Relaxed structures from a DFT study of the gas-phase ligand exchange RhCl(CO)2 + BH3 → RhH(CO)2 + BH2Cl

They can include metastable forms and fragments. Learned potentials proposed many of the starting structures.

An intermediate (1 B, 2 C, 1 Cl, 3 H, 2 O and 1 Rh atoms, singlet), relaxed in ωB97X-D3(BJ):
10
pbc="F F F"
Rh 0.242 0.19 -0.402
C -0.243 1.984 -0.48
O -0.554 3.078 -0.509
C 1.34 0.335 -1.939
O 2.003 0.403 -2.859
Cl 0.528 -2.066 0.133
B -0.653 -1.21 1.37
H -0.755 0.078 0.99
H -1.762 -1.639 1.245
H -0.145 -1.152 2.452

The reactants' complex (1 B, 2 C, 1 Cl, 3 H, 2 O and 1 Rh atoms, singlet), relaxed in ωB97X-D3(BJ):
10
pbc="F F F"
Rh -0.457 0.275 -0.404
C -0.974 1.506 1.024
O -1.29 2.194 1.86
C -0.021 -1.036 -1.788
O 0.212 -1.811 -2.574
Cl -2.682 -0.151 -0.773
B 1.112 -0.369 0.712
H 1.735 -1.329 0.356
H 1.232 0.016 1.84
H 1.133 0.705 -0.254
